Relaxed structures from a DFT study of interstitial C at the 1/2⟨110⟩ 60° dislocation in Ir (Fm-3m)

They can include metastable forms and reference structures, such as a clean host or a free molecule. Learned potentials proposed many of the starting structures, and made any amorphous part.

The defect in the dipole's cell (CIr630), relaxed in PBEsol with the first 408 atoms held:
631
Lattice="41.2196 0 -0.6772 1.2199 26.5685 0.7014 0 0 8.1259" pbc="T T T"
Ir 27.737 5.492 -0.171
Ir 22.82 5.698 -0.175
Ir 40.429 3.069 -0.131
Ir 37.247 5.254 -0.142
Ir 34.148 7.5 -0.118
Ir 38.822 7.468 -0.115
Ir 29.502 7.641 -0.119
Ir 24.94 7.872 -0.109
Ir 20.484 8.04 -0.073
Ir 35.735 9.694 -0.085
Ir 40.367 9.702 -0.11
Ir 31.114 9.81 -0.072
Ir 26.536 10.019 -0.053
Ir 16.011 7.983 0.024
Ir 21.998 10.23 -0.01
Ir 28.119 12.183 -0.007
Ir 23.564 12.403 0.025
Ir 17.475 10.246 0.074
Ir 19.005 12.484 0.07
Ir 25.146 14.57 0.064
Ir 15.953 14.682 0.139
Ir 20.551 14.695 0.09
Ir 22.118 16.889 0.12
Ir 12.946 10.178 0.213
Ir 14.444 12.432 0.158
Ir 11.351 14.57 0.23
Ir 11.497 7.925 0.259
Ir 9.859 12.287 0.304
Ir 8.376 9.992 0.387
Ir 5.27 12.09 0.448
Ir 6.76 14.384 0.36
Ir 3.665 16.476 0.445
Ir 2.274 7.549 0.544
Ir 6.922 7.704 0.468
Ir 3.773 9.811 0.503
Ir 2.172 14.21 0.516
Ir 2.463 0.949 0.604
Ir 3.997 3.19 0.607
Ir 0.762 5.301 0.563
Ir 5.506 5.436 0.586
Ir 0.671 11.952 0.553
Ir 7.292 1.122 0.678
Ir 8.803 3.365 0.669
Ir 10.305 5.602 0.677
Ir 12.145 1.304 0.775
Ir 17.028 1.386 0.948
Ir 13.699 3.519 0.879
Ir 21.9 1.357 1.022
Ir 18.641 3.585 1.041
Ir 23.597 3.489 1.104
Ir 15.245 5.711 1.092
Ir 39.614 5.263 1.228
Ir 25.317 5.599 1.183
Ir 20.22 5.746 1.175
Ir 36.484 7.469 1.239
Ir 41.159 7.496 1.235
Ir 31.819 7.558 1.235
Ir 27.206 7.746 1.238
Ir 18.258 8.008 1.315
Ir 22.705 7.995 1.259
Ir 33.421 9.737 1.276
Ir 38.051 9.682 1.26
Ir 28.818 9.905 1.289
Ir 24.265 10.141 1.319
Ir 39.591 11.913 1.266
Ir 3.972 20.985 1.343
Ir 19.733 10.259 1.379
Ir 25.842 12.299 1.363
Ir 21.284 12.469 1.398
Ir 22.851 14.649 1.43
Ir 5.482 23.209 1.39
Ir 6.988 25.452 1.382
Ir 13.752 7.978 1.495
Ir 15.216 10.219 1.49
Ir 16.726 12.467 1.462
Ir 13.652 14.636 1.533
Ir 18.251 14.704 1.465
Ir 15.171 16.891 1.512
Ir 19.802 16.921 1.481
Ir 12.038 19.034 1.535
Ir 16.707 19.131 1.51
Ir 21.382 19.122 1.511
Ir 8.789 21.141 1.481
Ir 13.537 21.285 1.504
Ir 18.272 21.353 1.531
Ir 10.291 23.387 1.456
Ir 15.081 23.522 1.514
Ir 11.82 25.629 1.454
Ir 12.154 12.372 1.579
Ir 9.054 14.484 1.645
Ir 10.546 16.768 1.584
Ir 7.398 18.868 1.626
Ir 19.867 23.557 1.579
Ir 16.652 25.742 1.564
Ir 21.483 25.749 1.647
Ir 9.222 7.81 1.74
Ir 10.664 10.097 1.656
Ir 7.565 12.187 1.735
Ir 5.95 16.577 1.71
Ir 6.079 9.893 1.807
Ir 4.466 14.286 1.794
Ir 1.602 3.119 1.934
Ir 3.131 5.362 1.928
Ir 4.603 7.618 1.871
Ir 1.461 9.747 1.895
Ir 2.972 12.011 1.86
Ir 4.875 1.031 1.997
Ir 6.399 3.274 1.99
Ir 7.892 5.521 1.958
Ir 9.719 1.218 2.072
Ir 11.224 3.461 2.081
Ir 14.583 1.353 2.225
Ir 19.468 1.397 2.347
Ir 16.165 3.555 2.34
Ir 12.782 5.647 2.277
Ir 21.138 3.581 2.435
Ir 27.737 5.492 2.538
Ir 17.706 5.741 2.507
Ir 22.82 5.698 2.534
Ir 40.429 3.069 2.577
Ir 37.247 5.254 2.567
Ir 34.148 7.5 2.59
Ir 38.822 7.468 2.594
Ir 29.502 7.641 2.589
Ir 24.94 7.872 2.6
Ir 20.484 8.04 2.636
Ir 35.735 9.694 2.624
Ir 40.367 9.702 2.598
Ir 31.114 9.81 2.636
Ir 16.011 7.983 2.732
Ir 26.536 10.019 2.656
Ir 21.998 10.23 2.698
Ir 28.119 12.183 2.702
Ir 23.564 12.403 2.733
Ir 4.559 25.355 2.693
Ir 17.475 10.246 2.783
Ir 19.005 12.484 2.778
Ir 25.146 14.57 2.772
Ir 15.953 14.682 2.848
Ir 20.551 14.695 2.799
Ir 17.486 16.921 2.847
Ir 22.118 16.889 2.828
Ir 6.395 21.055 2.807
Ir 11.166 21.22 2.848
Ir 7.888 23.301 2.78
Ir 12.688 23.464 2.837
Ir 9.407 25.544 2.772
Ir 12.946 10.178 2.922
Ir 14.444 12.432 2.867
Ir 11.351 14.57 2.938
Ir 12.857 16.839 2.896
Ir 9.711 18.96 2.923
Ir 14.371 19.093 2.871
Ir 19.045 19.142 2.863
Ir 15.905 21.333 2.87
Ir 20.639 21.343 2.898
Ir 17.475 23.554 2.904
Ir 14.233 25.7 2.857
Ir 11.497 7.925 2.968
Ir 9.859 12.287 3.013
Ir 8.244 16.68 2.993
Ir 22.258 23.529 2.953
Ir 19.07 25.762 2.969
Ir 8.376 9.992 3.096
Ir 6.76 14.384 3.069
Ir 5.106 18.754 3.079
Ir 6.922 7.704 3.177
Ir 3.773 9.811 3.212
Ir 5.27 12.09 3.156
Ir 2.172 14.21 3.225
Ir 3.665 16.476 3.154
Ir 2.463 0.949 3.312
Ir 3.997 3.19 3.316
Ir 0.762 5.301 3.272
Ir 5.506 5.436 3.295
Ir 2.274 7.549 3.253
Ir 0.671 11.952 3.262
Ir 7.292 1.122 3.386
Ir 8.803 3.365 3.377
Ir 10.305 5.602 3.386
Ir 12.145 1.304 3.484
Ir 13.699 3.519 3.587
Ir 17.028 1.386 3.657
Ir 21.9 1.357 3.731
Ir 18.641 3.585 3.749
Ir 23.597 3.489 3.813
Ir 15.245 5.711 3.801
Ir 39.614 5.263 3.937
Ir 25.317 5.599 3.892
Ir 20.22 5.746 3.883
Ir 36.484 7.469 3.947
Ir 41.159 7.496 3.944
Ir 31.819 7.558 3.943
Ir 27.206 7.746 3.947
Ir 18.258 8.008 4.023
Ir 22.705 7.995 3.968
Ir 33.421 9.737 3.985
Ir 38.051 9.682 3.968
Ir 28.818 9.905 3.998
Ir 24.265 10.141 4.028
Ir 39.591 11.913 3.974
Ir 19.733 10.259 4.088
Ir 25.842 12.299 4.071
Ir 21.284 12.469 4.106
Ir 22.851 14.649 4.139
Ir 3.972 20.985 4.051
Ir 5.482 23.209 4.098
Ir 6.988 25.452 4.091
Ir 13.752 7.978 4.203
Ir 15.216 10.219 4.199
Ir 16.726 12.467 4.17
Ir 13.652 14.636 4.241
Ir 18.251 14.704 4.174
Ir 15.171 16.891 4.221
Ir 19.802 16.921 4.19
Ir 12.038 19.034 4.244
Ir 16.707 19.132 4.218
Ir 21.382 19.122 4.219
Ir 8.789 21.141 4.19
Ir 13.537 21.285 4.213
Ir 18.272 21.353 4.239
Ir 10.291 23.387 4.164
Ir 15.081 23.522 4.222
Ir 11.82 25.629 4.163
Ir 12.154 12.372 4.288
Ir 10.546 16.768 4.292
Ir 7.398 18.868 4.335
Ir 19.867 23.557 4.287
Ir 16.652 25.742 4.273
Ir 9.222 7.81 4.449
Ir 10.664 10.097 4.365
Ir 7.565 12.187 4.444
Ir 9.054 14.484 4.353
Ir 5.95 16.577 4.419
Ir 21.483 25.749 4.355
Ir 6.079 9.893 4.516
Ir 4.466 14.286 4.503
Ir 1.602 3.119 4.642
Ir 3.131 5.362 4.637
Ir 4.603 7.618 4.579
Ir 1.461 9.747 4.604
Ir 2.972 12.011 4.569
Ir 4.875 1.031 4.705
Ir 6.399 3.274 4.699
Ir 7.892 5.521 4.667
Ir 9.719 1.218 4.78
Ir 11.224 3.461 4.79
Ir 14.583 1.353 4.933
Ir 16.165 3.555 5.048
Ir 12.782 5.647 4.985
Ir 19.468 1.397 5.056
Ir 21.138 3.581 5.144
Ir 27.737 5.492 5.246
Ir 17.706 5.741 5.216
Ir 22.82 5.698 5.243
Ir 40.429 3.069 5.286
Ir 37.247 5.254 5.275
Ir 34.148 7.5 5.299
Ir 38.822 7.468 5.302
Ir 29.502 7.641 5.298
Ir 24.94 7.872 5.308
Ir 20.484 8.04 5.344
Ir 35.735 9.694 5.333
Ir 40.367 9.702 5.307
Ir 31.114 9.81 5.345
Ir 16.011 7.983 5.441
Ir 26.536 10.019 5.365
Ir 21.998 10.23 5.407
Ir 28.119 12.183 5.411
Ir 23.564 12.403 5.442
Ir 4.559 25.355 5.402
Ir 17.475 10.246 5.492
Ir 19.005 12.484 5.487
Ir 25.146 14.57 5.481
Ir 20.551 14.695 5.508
Ir 22.118 16.889 5.537
Ir 6.395 21.055 5.516
Ir 7.888 23.301 5.489
Ir 12.688 23.464 5.546
Ir 9.407 25.544 5.481
Ir 12.946 10.178 5.63
Ir 14.444 12.432 5.576
Ir 11.351 14.57 5.647
Ir 15.953 14.682 5.556
Ir 12.857 16.839 5.605
Ir 17.486 16.921 5.556
Ir 9.711 18.96 5.631
Ir 14.371 19.093 5.58
Ir 19.045 19.142 5.572
Ir 11.166 21.22 5.557
Ir 15.905 21.333 5.579
Ir 20.639 21.343 5.607
Ir 17.475 23.554 5.613
Ir 14.233 25.7 5.565
Ir 11.497 7.925 5.676
Ir 9.859 12.287 5.722
Ir 8.244 16.68 5.702
Ir 22.258 23.529 5.662
Ir 19.07 25.762 5.678
Ir 8.376 9.992 5.804
Ir 6.76 14.384 5.778
Ir 5.106 18.754 5.788
Ir 6.922 7.704 5.885
Ir 3.773 9.811 5.921
Ir 5.27 12.09 5.865
Ir 2.172 14.21 5.933
Ir 3.665 16.476 5.862
Ir 2.463 0.949 6.021
Ir 3.997 3.19 6.024
Ir 0.762 5.301 5.981
Ir 5.506 5.436 6.003
Ir 2.274 7.549 5.961
Ir 0.671 11.952 5.971
Ir 7.292 1.122 6.095
Ir 8.803 3.365 6.086
Ir 10.305 5.602 6.094
Ir 12.145 1.304 6.192
Ir 13.699 3.519 6.296
Ir 17.028 1.386 6.366
Ir 21.9 1.357 6.439
Ir 23.597 3.489 6.521
Ir 18.641 3.585 6.458
Ir 15.245 5.711 6.509
Ir 39.614 5.263 6.645
Ir 25.317 5.599 6.6
Ir 20.22 5.746 6.592
Ir 36.484 7.469 6.656
Ir 41.159 7.496 6.652
Ir 31.819 7.558 6.652
Ir 27.206 7.746 6.655
Ir 18.258 8.008 6.732
Ir 22.705 7.995 6.677
Ir 33.421 9.737 6.694
Ir 38.051 9.682 6.677
Ir 28.818 9.905 6.707
Ir 24.265 10.141 6.737
Ir 39.591 11.913 6.683
Ir 19.733 10.259 6.796
Ir 25.842 12.299 6.78
Ir 21.284 12.469 6.815
Ir 22.851 14.649 6.848
Ir 3.972 20.985 6.76
Ir 5.482 23.209 6.807
Ir 6.988 25.452 6.799
Ir 13.752 7.978 6.912
Ir 15.216 10.219 6.908
Ir 16.726 12.467 6.879
Ir 18.251 14.704 6.882
Ir 15.171 16.891 6.929
Ir 19.802 16.921 6.899
Ir 16.707 19.132 6.927
Ir 21.382 19.122 6.928
Ir 8.789 21.141 6.899
Ir 13.537 21.285 6.922
Ir 18.272 21.353 6.948
Ir 10.291 23.387 6.873
Ir 15.081 23.522 6.931
Ir 11.82 25.629 6.871
Ir 12.154 12.372 6.997
Ir 13.652 14.636 6.95
Ir 10.546 16.768 7.001
Ir 7.398 18.868 7.043
Ir 12.038 19.034 6.952
Ir 19.867 23.557 6.996
Ir 16.652 25.742 6.982
Ir 10.664 10.097 7.074
Ir 9.054 14.484 7.062
Ir 5.95 16.577 7.128
Ir 21.483 25.749 7.064
Ir 9.222 7.81 7.158
Ir 6.079 9.893 7.224
Ir 7.565 12.187 7.153
Ir 4.466 14.286 7.211
Ir 3.131 5.362 7.346
Ir 4.603 7.618 7.288
Ir 1.461 9.747 7.313
Ir 2.972 12.011 7.277
Ir 4.875 1.031 7.414
Ir 1.602 3.119 7.351
Ir 6.399 3.274 7.407
Ir 7.892 5.521 7.376
Ir 9.719 1.218 7.489
Ir 11.224 3.461 7.498
Ir 14.583 1.353 7.642
Ir 12.782 5.647 7.694
Ir 19.468 1.397 7.765
Ir 16.165 3.555 7.757
Ir 21.138 3.581 7.852
Ir 17.706 5.741 7.925
Ir 4.559 25.355 8.11
Ir 6.395 21.055 8.225
Ir 7.888 23.301 8.198
Ir 9.407 25.544 8.19
Ir 12.857 16.839 8.313
Ir 17.486 16.921 8.265
Ir 9.711 18.96 8.34
Ir 14.371 19.093 8.289
Ir 19.045 19.142 8.28
Ir 11.166 21.22 8.266
Ir 15.905 21.333 8.287
Ir 20.639 21.343 8.316
Ir 12.688 23.464 8.254
Ir 17.475 23.554 8.321
Ir 14.233 25.7 8.274
Ir 8.244 16.68 8.411
Ir 22.258 23.529 8.371
Ir 19.07 25.762 8.387
Ir 5.106 18.754 8.497
Ir 29.19 1.04 -0.29
Ir 24.333 1.264 -0.313
Ir 34.024 0.85 -0.25
Ir 38.862 0.863 -0.176
Ir 35.641 3.05 -0.185
Ir 30.86 3.157 -0.219
Ir 26.028 3.377 -0.239
Ir 32.511 5.315 -0.16
Ir 37.291 11.901 -0.065
Ir 38.822 14.131 -0.059
Ir 40.336 16.372 -0.081
Ir 41.805 18.615 -0.071
Ir 32.691 11.982 -0.033
Ir 34.262 14.152 0.001
Ir 29.706 14.352 0.036
Ir 35.817 16.347 0.022
Ir 31.278 16.507 0.08
Ir 26.721 16.737 0.107
Ir 32.856 18.64 0.134
Ir 37.299 18.601 0.088
Ir 28.324 18.895 0.156
Ir 23.708 19.073 0.159
Ir 35.432 20.826 0.194
Ir 30.072 21.047 0.204
Ir 25.359 21.241 0.208
Ir 40.322 20.884 0.295
Ir 31.856 23.15 0.272
Ir 27.039 23.385 0.271
Ir 28.719 25.506 0.34
Ir 23.889 25.698 0.314
Ir 36.928 23.02 0.377
Ir 33.602 25.228 0.386
Ir 41.83 23.085 0.497
Ir 38.5 25.228 0.45
Ir 36.437 0.842 1.132
Ir 31.615 0.919 1.081
Ir 26.762 1.155 1.054
Ir 28.45 3.263 1.123
Ir 33.254 3.084 1.151
Ir 38.035 3.05 1.193
Ir 34.879 5.27 1.202
Ir 30.134 5.392 1.188
Ir 34.991 11.923 1.308
Ir 30.399 12.071 1.334
Ir 36.543 14.124 1.332
Ir 41.103 14.158 1.251
Ir 38.075 16.352 1.329
Ir 2.147 25.289 1.277
Ir 31.981 14.235 1.373
Ir 27.427 14.462 1.405
Ir 33.55 16.396 1.41
Ir 29.006 16.631 1.449
Ir 39.552 18.603 1.38
Ir 24.424 16.826 1.468
Ir 35.066 18.58 1.479
Ir 30.61 18.801 1.507
Ir 26.026 18.999 1.515
Ir 32.486 20.89 1.54
Ir 37.934 20.861 1.589
Ir 27.728 21.151 1.565
Ir 22.995 21.306 1.555
Ir 34.436 22.998 1.63
Ir 29.442 23.281 1.631
Ir 24.643 23.47 1.614
Ir 31.151 25.385 1.703
Ir 26.303 25.609 1.684
Ir 2.837 18.652 1.847
Ir 39.399 23.064 1.767
Ir 36.05 25.192 1.769
Ir 0.06 0.897 1.91
Ir 1.384 16.407 1.882
Ir 40.945 25.258 1.868
Ir 29.189 1.039 2.42
Ir 24.334 1.264 2.396
Ir 34.026 0.853 2.458
Ir 38.866 0.867 2.533
Ir 35.642 3.051 2.523
Ir 30.861 3.155 2.49
Ir 26.028 3.377 2.47
Ir 32.511 5.316 2.549
Ir 1.517 20.937 2.468
Ir 37.291 11.9 2.644
Ir 40.335 16.373 2.628
Ir 41.804 18.615 2.64
Ir 32.691 11.981 2.675
Ir 38.822 14.132 2.651
Ir 34.262 14.153 2.71
Ir 29.705 14.35 2.744
Ir 35.817 16.348 2.728
Ir 3.059 23.124 2.67
Ir 31.274 16.495 2.787
Ir 26.721 16.737 2.816
Ir 32.843 18.611 2.844
Ir 37.307 18.599 2.792
Ir 28.326 18.894 2.865
Ir 23.709 19.073 2.868
Ir 35.613 20.791 2.924
Ir 30.063 21.043 2.921
Ir 25.355 21.241 2.917
Ir 40.306 20.882 3.012
C 33.803 21.59 2.965
Ir 31.797 23.182 2.997
Ir 27.032 23.384 2.98
Ir 28.719 25.505 3.05
Ir 23.89 25.697 3.023
Ir 37.013 23.048 3.093
Ir 33.597 25.253 3.09
Ir 41.82 23.084 3.207
Ir 38.519 25.243 3.161
Ir 36.437 0.842 3.842
Ir 31.615 0.918 3.793
Ir 26.762 1.155 3.763
Ir 28.45 3.263 3.832
Ir 33.254 3.083 3.859
Ir 38.035 3.05 3.902
Ir 34.879 5.27 3.912
Ir 30.134 5.392 3.897
Ir 34.991 11.923 4.016
Ir 30.399 12.071 4.042
Ir 36.543 14.125 4.04
Ir 41.103 14.158 3.96
Ir 38.074 16.352 4.038
Ir 2.146 25.288 3.987
Ir 31.981 14.233 4.083
Ir 27.427 14.462 4.113
Ir 33.55 16.393 4.121
Ir 39.55 18.604 4.095
Ir 29.006 16.631 4.16
Ir 24.424 16.826 4.177
Ir 35.066 18.574 4.18
Ir 30.608 18.8 4.218
Ir 26.027 18.999 4.222
Ir 32.471 20.895 4.301
Ir 37.925 20.864 4.327
Ir 27.728 21.151 4.276
Ir 22.994 21.306 4.264
Ir 29.441 23.281 4.344
Ir 24.642 23.47 4.323
Ir 34.423 23.005 4.42
Ir 31.151 25.382 4.417
Ir 26.302 25.609 4.393
Ir 39.389 23.066 4.489
Ir 36.05 25.194 4.47
Ir 0.059 0.897 4.62
Ir 1.384 16.406 4.591
Ir 2.837 18.652 4.556
Ir 40.941 25.256 4.579
Ir 29.19 1.038 5.128
Ir 24.333 1.264 5.105
Ir 34.025 0.851 5.168
Ir 38.861 0.863 5.242
Ir 35.643 3.05 5.231
Ir 30.86 3.156 5.199
Ir 26.028 3.377 5.179
Ir 1.515 20.937 5.175
Ir 32.511 5.315 5.258
Ir 40.335 16.372 5.337
Ir 41.803 18.615 5.349
Ir 37.291 11.902 5.352
Ir 32.691 11.982 5.385
Ir 38.822 14.131 5.361
Ir 34.262 14.151 5.418
Ir 35.816 16.348 5.438
Ir 3.061 23.123 5.378
Ir 29.706 14.352 5.453
Ir 31.278 16.507 5.497
Ir 26.721 16.737 5.525
Ir 37.298 18.605 5.508
Ir 32.856 18.639 5.556
Ir 28.324 18.896 5.575
Ir 23.709 19.073 5.576
Ir 30.068 21.05 5.642
Ir 25.359 21.241 5.626
Ir 35.432 20.826 5.651
Ir 40.311 20.887 5.725
Ir 31.867 23.157 5.718
Ir 27.039 23.385 5.688
Ir 23.889 25.698 5.731
Ir 36.909 23.024 5.794
Ir 33.608 25.232 5.792
Ir 28.719 25.506 5.759
Ir 41.827 23.083 5.917
Ir 38.498 25.228 5.872
Ir 31.622 0.911 6.5
Ir 26.763 1.155 6.471
Ir 28.448 3.267 6.541
Ir 36.434 0.84 6.551
Ir 38.032 3.047 6.611
Ir 33.254 3.083 6.568
Ir 34.879 5.271 6.62
Ir 30.133 5.393 6.605
Ir 34.992 11.922 6.725
Ir 36.542 14.127 6.749
Ir 41.103 14.157 6.669
Ir 38.075 16.355 6.746
Ir 2.146 25.288 6.696
Ir 30.399 12.071 6.751
Ir 31.982 14.236 6.791
Ir 27.427 14.462 6.822
Ir 33.55 16.397 6.829
Ir 39.548 18.607 6.801
Ir 29.005 16.627 6.867
Ir 24.423 16.825 6.886
Ir 35.071 18.562 6.89
Ir 30.607 18.791 6.924
Ir 26.023 18.997 6.931
Ir 32.476 20.908 6.985
Ir 37.887 20.865 7.023
Ir 27.713 21.15 6.986
Ir 22.994 21.306 6.972
Ir 24.638 23.471 7.032
Ir 34.33 22.948 7.085
Ir 29.446 23.282 7.05
Ir 31.156 25.385 7.124
Ir 26.302 25.608 7.101
Ir 39.376 23.062 7.19
Ir 36.044 25.193 7.184
Ir 0.059 0.896 7.328
Ir 1.385 16.406 7.299
Ir 2.839 18.651 7.263
Ir 40.937 25.254 7.286
Ir 1.531 20.938 7.887
Ir 3.068 23.126 8.087
